Relaxed point defects in AlSi29NC29 (P31m)

Each is one defect in a periodic cell, named by the atoms that it adds and removes. Nearby atoms may have rearranged, and its site needn't be the most stable one. Unless it was free, the lattice is the bulk crystal's, which may come from another functional.

One C vacancy (Al3C86N3Si87), loosely relaxed in r2SCAN:
179
Lattice="7.9958 4.6164 0 0 9.2327 0 0 0 25.2347" pbc="T T T"
Si 2.712 7.757 0.074
Si 2.704 10.691 0.052
C 0.031 3.067 1.892
C 0.026 6.15 1.893
C 5.364 6.143 1.891
C 5.37 12.305 1.89
N 2.689 4.61 1.997
C 2.721 7.659 1.977
N 0.072 9.23 1.985
N 5.363 9.227 2
C 2.71 10.779 1.962
Si 1.806 3.081 2.548
Si 4.477 4.61 2.53
Si 7.153 6.134 2.511
Si 1.816 9.223 2.549
Si 7.141 9.226 2.533
Si 7.16 12.329 2.509
Si 1.802 6.144 2.554
Si 4.493 7.679 2.56
Si 4.486 10.778 2.554
C 1.804 3.09 4.43
C 4.461 4.621 4.418
C 1.804 6.148 4.433
C 7.142 6.15 4.411
C 4.483 7.702 4.436
C 1.802 9.236 4.436
C 7.13 9.237 4.42
C 4.482 10.77 4.433
C 7.141 12.323 4.41
Si 0.023 3.076 5.053
Si 2.689 4.615 5.072
Si 0.022 6.157 5.053
Si 5.363 6.152 5.055
Si 2.693 7.692 5.058
Si 0.028 9.232 5.063
Si 5.362 9.233 5.073
Si 2.693 10.772 5.057
Si 5.362 12.313 5.052
C 0.014 3.072 6.943
C 5.349 6.148 6.944
C 0.014 6.151 6.943
C 2.682 7.688 6.946
C 0.016 9.227 6.95
C 2.683 10.767 6.946
C 5.348 12.307 6.942
C 2.682 4.61 6.954
C 5.348 9.228 6.954
Si 1.792 3.075 7.579
Si 4.46 4.615 7.58
Si 1.792 6.155 7.579
Si 7.124 6.153 7.58
Si 4.459 7.691 7.579
Si 1.794 9.232 7.578
Si 7.124 9.232 7.58
Si 4.459 10.773 7.579
Si 7.123 12.309 7.58
C 1.785 3.082 9.466
C 4.452 4.621 9.467
C 1.785 6.16 9.466
C 7.116 6.161 9.467
C 4.451 7.698 9.466
C 1.786 9.238 9.466
C 7.117 9.237 9.466
C 4.451 10.777 9.466
C 7.116 12.315 9.467
Si 0.006 3.079 10.099
Si 2.671 4.618 10.098
Si 0.006 6.156 10.099
Si 5.337 6.156 10.099
Si 2.672 7.695 10.098
Si 0.006 9.234 10.098
Si 5.337 9.234 10.097
Si 2.672 10.773 10.098
Si 5.337 12.311 10.099
C 2.661 4.613 11.986
C 5.326 6.151 11.986
C 2.661 7.691 11.985
C 7.992 7.69 11.986
C 5.326 9.229 11.984
C 2.661 10.768 11.985
C 7.991 10.768 11.986
C 5.326 12.307 11.986
C 7.991 13.846 11.986
Si 1.773 3.078 12.618
Si 4.437 4.617 12.618
Si 1.773 6.156 12.618
Si 7.103 6.156 12.619
Si 4.437 7.694 12.617
Si 1.772 9.233 12.618
Si 7.103 9.233 12.617
Si 4.437 10.772 12.617
Si 7.103 12.311 12.618
C 1.767 3.085 14.505
C 4.431 4.623 14.505
C 1.767 6.161 14.505
C 7.095 6.163 14.506
C 4.431 7.701 14.505
C 1.766 9.239 14.506
C 7.096 9.239 14.504
C 4.431 10.777 14.505
C 7.096 12.316 14.506
Si 2.652 1.542 15.138
Si 5.315 3.08 15.137
Si 2.652 4.62 15.139
Si 7.981 4.619 15.136
Si 5.314 6.159 15.138
Si 2.652 7.696 15.138
Si 7.983 7.699 15.137
Si 5.318 9.235 15.138
Si 7.984 10.773 15.137
C 2.641 1.537 17.026
C 5.302 3.075 17.025
C 2.642 4.615 17.028
C 7.968 4.614 17.022
C 5.302 6.154 17.026
C 2.641 7.692 17.026
C 7.974 7.694 17.024
C 5.308 9.23 17.026
C 7.975 10.767 17.024
Si 7.08 6.162 17.649
Si 7.079 12.306 17.648
Si 1.755 3.081 17.66
Si 4.416 4.618 17.664
Si 1.756 6.156 17.663
Si 4.417 7.698 17.661
Si 1.75 9.234 17.653
Si 7.084 9.234 17.659
Si 4.418 10.77 17.66
C 7.068 6.176 19.528
C 1.734 9.241 19.537
C 7.08 9.24 19.55
C 4.411 10.771 19.549
C 7.068 12.304 19.528
C 1.751 3.088 19.551
C 4.409 4.624 19.559
C 1.752 6.162 19.555
C 4.409 7.707 19.551
Si 7.933 4.62 20.136
Si 2.629 1.536 20.174
Si 5.294 3.074 20.177
Si 2.632 4.62 20.205
Si 5.294 6.165 20.18
Si 2.628 7.709 20.182
Si 7.968 7.697 20.175
Si 5.304 9.234 20.192
Si 7.968 10.775 20.175
C 7.867 4.615 21.986
C 2.621 1.522 22.057
C 5.277 3.059 22.066
C 2.626 4.615 22.123
C 5.275 6.165 22.071
C 2.618 7.715 22.072
C 7.971 7.688 22.062
C 5.306 9.227 22.098
C 7.971 10.77 22.062
Si 1.748 3.042 22.716
Si 4.426 4.615 22.718
Si 1.747 6.195 22.72
Si 7.057 6.169 22.684
Si 4.388 7.7 22.719
Si 1.626 9.25 22.677
Si 7.106 9.232 22.71
Si 4.389 10.763 22.707
Si 7.057 12.297 22.677
C 1.752 2.928 24.617
C 4.52 4.616 24.6
C 7.096 6.206 24.575
C 1.748 6.308 24.618
C 4.407 7.648 24.608
C 7.229 9.233 24.598
C 4.405 10.809 24.598
C 7.106 12.268 24.574
Al 0.268 9.242 24.888
Si 0.007 3.058 25.177
Si 5.352 3.094 25.178
Al 2.674 4.614 25.177
Si 5.35 6.143 25.174
Si 0.011 6.172 25.179
Al 5.372 9.226 25.174
